Relaxed structures from a DFT study of the aqueous equilibrium [Ga(H2O)6]³⁺ + C3H3NS ⇌ [Ga(C3H3NS)(H2O)5]³⁺ + H2O; ligand, in any protonation state: thiazole

They can include metastable forms and fragments. Learned potentials proposed many of the starting structures.

A dissolved species (3 C, 1 Ga, 13 H, 1 N, 5 O and 1 S atoms, charge +3, singlet), relaxed in B3LYP-D4 in a continuum of water:
24
pbc="F F F"
Ga -0.516 -0.365 0.217
C 2.573 2.238 -1.006
C 1.539 1.786 -0.242
N 1.003 0.591 -0.687
C 1.613 0.135 -1.77
S 2.868 1.143 -2.3
H 3.166 3.143 -0.875
H 1.127 2.268 0.642
H 1.342 -0.793 -2.273
O -2.046 -1.333 1.117
O 0.222 -2.173 -0.276
O -1.597 -0.429 -1.475
O -1.396 1.363 0.751
O 0.486 -0.357 1.966
H -2.518 -0.858 1.825
H -1.871 -2.232 1.447
H -0.367 -2.769 -0.773
H 0.611 -2.696 0.447
H -2.533 -0.681 -1.382
H -1.568 0.338 -2.075
H -1.429 1.57 1.702
H -2.286 1.529 0.392
H 1.449 -0.505 1.948
H 0.129 -0.913 2.681

A dissolved species (3 C, 1 Ga, 13 H, 1 N, 5 O and 1 S atoms, charge +3, singlet), relaxed in B3LYP-D4 in a continuum of water:
24
pbc="F F F"
Ga 0.24 -0.001 0.622
C -1.581 0.257 -3.178
C -1.074 0.705 -1.995
N -0.589 -0.304 -1.183
C -0.721 -1.502 -1.731
S -1.439 -1.455 -3.265
H -2.024 0.837 -3.986
H -1.026 1.739 -1.661
H -0.401 -2.427 -1.252
O -0.404 -1.785 1.29
O -1.429 0.839 1.365
O 0.939 1.814 0.101
O 1.954 -0.884 0.031
O 1.046 0.278 2.457
H 0.273 -2.426 1.572
H -1.082 -1.762 1.989
H -1.327 1.337 2.196
H -1.995 1.375 0.781
H 0.66 2.567 0.652
H 1.902 1.893 -0.023
H 2.262 -0.721 -0.878
H 2.725 -0.769 0.615
H 1.307 -0.518 2.953
H 1.782 0.912 2.528

A dissolved species (3 C, 1 Ga, 13 H, 1 N, 5 O and 1 S atoms, charge +3, singlet), relaxed in B3LYP-D4 in a continuum of water:
24
pbc="F F F"
Ga -0.323 -0.046 -0.571
C 2.215 0.697 2.715
C 1.778 0.749 1.425
N 0.582 0.087 1.218
C 0.111 -0.464 2.326
S 1.101 -0.197 3.674
H 3.119 1.129 3.141
H 2.274 1.245 0.593
H -0.817 -1.034 2.373
O 0.411 1.724 -1.17
O -1.976 0.91 0.071
O 1.303 -0.935 -1.357
O -1.143 -1.828 -0.113
O -1.158 -0.213 -2.407
H -1.929 -0.8 -2.499
H -2.771 0.828 -0.486
H 1.199 -1.316 -2.247
H -0.23 2.444 -1.306
H -0.772 -2.606 -0.566
H 1.768 -1.6 -0.818
H -2.113 -1.9 -0.172
H -1.37 0.611 -2.88
H 1.007 1.719 -1.94
H -2.266 0.794 0.994

A dissolved species (3 C, 1 Ga, 13 H, 1 N, 5 O and 1 S atoms, charge +3, singlet), relaxed in B3LYP-D4 in a continuum of water:
24
pbc="F F F"
Ga -0.119 -0.449 -0.485
C 0.428 2.522 2.467
C 0.263 2.008 1.215
N 0.141 0.63 1.193
C 0.211 0.098 2.405
S 0.429 1.251 3.626
H 0.546 3.565 2.758
H 0.224 2.567 0.284
H 0.135 -0.971 2.6
O 0.155 1.138 -1.689
O -0.427 -2.144 0.545
O -0.422 -1.548 -2.16
O -2.102 -0.121 -0.458
O 1.843 -0.897 -0.556
H -0.577 1.376 -2.286
H 0.973 1.153 -2.218
H -1.315 -2.54 0.498
H 0.218 -2.865 0.428
H -0.228 -2.501 -2.109
H -0.022 -1.219 -2.985
H -2.421 0.741 -0.134
H -2.592 -0.316 -1.277
H 2.18 -1.26 -1.396
H 2.479 -0.218 -0.267

A dissolved species with 12 outer waters (3 C, 1 Ga, 37 H, 1 N, 17 O and 1 S atoms, charge +3, singlet), relaxed in B3LYP-D4 in a continuum of water:
60
pbc="F F F"
Ga 0.646 0.424 0.226
C 3.76 3.12 -0.933
C 2.785 2.588 -0.14
N 2.134 1.51 -0.702
C 2.596 1.215 -1.902
S 3.851 2.242 -2.41
H 4.415 3.965 -0.729
H 2.499 2.933 0.851
H 2.218 0.396 -2.513
O -0.803 -0.566 1.199
O 1.376 -1.273 -0.527
O -0.454 0.649 -1.408
O -0.028 2.086 1.108
O 1.877 0.197 1.796
H -1.71 -0.155 1.137
H -0.916 -1.543 1.047
H 0.956 -1.659 -1.355
H 1.51 -2.012 0.124
H -1.316 0.133 -1.473
H -0.671 1.561 -1.736
H -0.115 1.977 2.098
H -0.893 2.461 0.779
H 2.805 -0.059 1.524
H 1.584 -0.463 2.476
O 4.307 -0.395 0.91
H 4.199 -0.93 0.107
H 4.877 -0.928 1.488
O -1.507 2.905 -2.383
H -1.098 3.596 -2.925
H -2.178 2.442 -2.952
O -3.209 0.541 0.858
H -3.045 1.497 0.668
H -3.903 0.505 1.533
O -3.36 1.349 -3.581
H -3.22 0.586 -2.972
H -3.151 1.013 -4.465
O -2.787 -0.532 -1.642
H -3.149 -0.3 -0.759
H -2.658 -1.511 -1.657
O 1.191 -1.7 3.578
H 0.258 -1.773 3.839
H 1.696 -1.731 4.406
O -2.048 -3.152 -1.656
H -2.563 -3.926 -1.932
H -1.753 -3.322 -0.727
O 1.584 -3.232 1.307
H 2.272 -3.915 1.315
H 1.587 -2.811 2.197
O -1.087 -3.221 0.874
H -0.14 -3.46 1.019
H -1.585 -3.649 1.588
O 0.315 -2.283 -2.712
H 0.846 -3.019 -3.053
H -0.545 -2.685 -2.438
O -2.337 3.036 0.178
H -2.652 3.896 0.496
H -2.127 3.144 -0.784
O -0.174 1.707 3.745
H 0.116 0.793 3.9
H -1.079 1.74 4.094
